Relaxed surfaces of OsRuP (Pnma)

Miller indices refer to the conventional cell with roughly a = 5.9 Å, b = 3.9 Å, c = 6.9 Å. A slab's termination, or an adsorbate's site, needn't be the most stable one. Unless it was free, the lattice is the bulk crystal's, which may come from another functional.

A (100) slab (8 Os, 8 P and 8 Ru atoms), relaxed in r2SCAN:
24
Lattice="3.8878 0 0 0 7.1286 0 0 0 25.8419" pbc="T T F"
P 2.916 0.746 7.521
P 0.972 4.608 8.092
Ru 0.972 2.31 8.295
Os 0.972 6.882 8.256
Ru 2.916 3.785 9.298
Os 2.916 1.263 9.795
Os 0.972 5.522 10.353
Ru 0.972 2.761 10.829
P 0.972 0.562 11.411
P 2.916 4.422 11.449
Ru 2.916 6.561 12.104
Os 2.916 2.566 12.83
Os 0.972 4.563 13.012
Ru 0.972 0.568 13.738
P 0.972 2.707 14.392
P 2.916 6.567 14.43
Ru 2.916 4.367 15.013
Os 2.916 1.607 15.489
Os 0.972 5.866 16.047
Ru 0.972 3.344 16.544
Ru 2.916 4.819 17.547
Os 2.916 0.247 17.586
P 2.916 2.521 17.749
P 0.972 6.383 18.321

A (210) slab (20 Os, 20 P and 20 Ru atoms), relaxed in r2SCAN:
60
Lattice="7.1286 0 0 0 9.685 0 0 0 24.8194" pbc="T T F"
P 0.809 0.028 7.262
P 2.756 4.871 7.262
Os 2.327 2.381 7.614
Os 1.238 7.223 7.614
Ru 6.635 1.972 7.838
Ru 0.54 4.474 7.771
Ru 4.058 6.815 7.838
Ru 3.024 9.316 7.771
P 4.409 1.562 8.129
P 6.284 6.404 8.129
Os 4.66 3.995 8.39
Os 6.033 8.838 8.39
P 0.787 3.149 9.5
P 2.777 7.992 9.5
Os 1.128 0.735 9.562
Os 2.436 5.578 9.562
Ru 4.175 0.344 10.124
Ru 2.932 2.804 10.136
Ru 6.517 5.186 10.124
Ru 0.633 7.646 10.136
Os 6.057 2.38 10.598
P 4.366 4.75 10.619
Os 4.636 7.222 10.598
P 6.327 9.593 10.619
P 2.782 1.462 11.912
Os 1.075 3.869 11.869
P 0.782 6.304 11.912
Os 2.49 8.712 11.869
Ru 0.613 1.059 12.342
Ru 2.951 5.902 12.342
Ru 4.178 3.462 12.477
Ru 6.515 8.305 12.477
Os 4.639 0.652 12.95
P 6.346 3.06 12.908
Os 6.054 5.495 12.95
P 4.347 7.902 12.908
Os 2.492 2.142 14.222
P 2.762 4.614 14.201
Os 1.072 6.984 14.222
P 0.802 9.456 14.201
Ru 6.496 1.718 14.684
Ru 0.611 4.178 14.696
Ru 4.197 6.56 14.684
Ru 2.953 9.02 14.696
P 4.352 1.372 15.319
Os 4.693 3.786 15.257
P 6.341 6.215 15.319
Os 6 8.629 15.257
Os 1.096 0.526 16.429
Os 2.468 5.369 16.429
P 0.845 2.96 16.69
P 2.719 7.802 16.69
Ru 4.105 0.048 17.048
Ru 3.071 2.549 16.981
Ru 6.588 4.89 17.048
Ru 0.494 7.391 16.981
Os 5.891 2.141 17.205
Os 4.802 6.983 17.205
P 4.373 4.493 17.557
P 6.32 9.335 17.557

A (001) slab (8 Os, 8 P and 8 Ru atoms), relaxed in r2SCAN:
24
Lattice="3.8878 0 0 0 5.7741 0 0 0 27.2006" pbc="T T F"
P 2.916 1.442 7.367
Os 0.972 2.75 7.398
Ru 2.916 4.943 7.973
Ru 0.972 0.769 9.036
P 0.972 4.305 8.982
Os 2.916 2.651 9.428
Os 2.916 5.722 10.705
P 0.972 1.531 11.098
Ru 0.972 3.769 11.165
Ru 2.916 2.204 12.384
P 2.916 4.445 12.626
Os 0.972 0.112 12.879
Os 0.972 2.999 14.321
P 2.916 1.558 14.575
Ru 2.916 5.091 14.816
Ru 0.972 0.881 16.035
P 0.972 4.418 16.102
Os 2.916 2.835 16.496
Os 2.916 5.538 17.772
P 0.972 1.418 18.219
Ru 0.972 3.656 18.165
Ru 2.916 2.056 19.228
P 2.916 4.329 19.833
Os 0.972 5.637 19.802

A (112) slab (20 Os, 20 P and 20 Ru atoms), relaxed in r2SCAN:
60
Lattice="6.961 0 0 -2.6182 9.6134 0 0 0 25.3175" pbc="T T F"
P 4.948 2.903 7.43
Ru -0.39 4.634 7.448
P 0.304 0.09 7.466
Os 2.846 1.964 7.863
Ru 4.157 7.433 7.907
Ru -0.265 8.801 7.946
Os 1.617 6.704 7.96
P 1.62 3.975 8.095
Os 2.279 9.326 8.09
Os 3.808 4.744 8.236
Ru -0.055 2.085 8.432
P -0.817 6.532 8.459
P 2.814 0.517 9.678
P 2.585 7.643 9.735
Ru 4.501 2.458 9.827
Os -2.172 9.375 10.024
Ru 1.98 5.12 10.112
Os -0.708 4.54 10.196
Os 1.726 2.402 10.412
Os 0.264 7.184 10.4
Ru 4.419 6.593 10.466
P 6.392 1.689 10.775
Ru 2.06 9.538 10.81
P 3.881 4.273 10.947
P 0.401 5.419 12.012
Ru 2.255 0.192 12.088
P -1.944 7.952 12.154
Ru -0.105 3.036 12.527
Os 2.637 7.231 12.538
Os 4.092 2.368 12.563
Os 6.495 0.219 12.779
Ru 2.277 4.414 12.79
Os 5.041 5.082 12.754
Ru -0.084 7.258 13.229
P 1.497 9.111 13.163
P 1.77 2.031 13.305
P 5.251 3.176 14.371
P 2.74 5.76 14.543
Ru 4.454 7.526 14.507
Os 1.908 0.266 14.918
Ru 4.713 0.857 14.851
Os 0.446 5.048 14.906
Os 2.88 2.91 15.122
Ru 0.192 2.33 15.205
Os 1.725 7.688 15.293
Ru 4.631 4.991 15.491
P -0.643 6.933 15.64
P 3.929 9.421 15.582
P 2.989 0.918 16.859
Ru 2.227 5.364 16.885
Os 5.324 2.706 17.082
P 0.552 3.475 17.223
Os 4.235 7.737 17.228
Ru 4.975 0.016 17.411
Os 0.554 0.746 17.358
Ru -0.182 8.262 17.371
Os -0.675 5.486 17.455
Ru 2.562 2.816 17.869
P 4.184 4.547 17.888
P 1.868 7.359 17.852
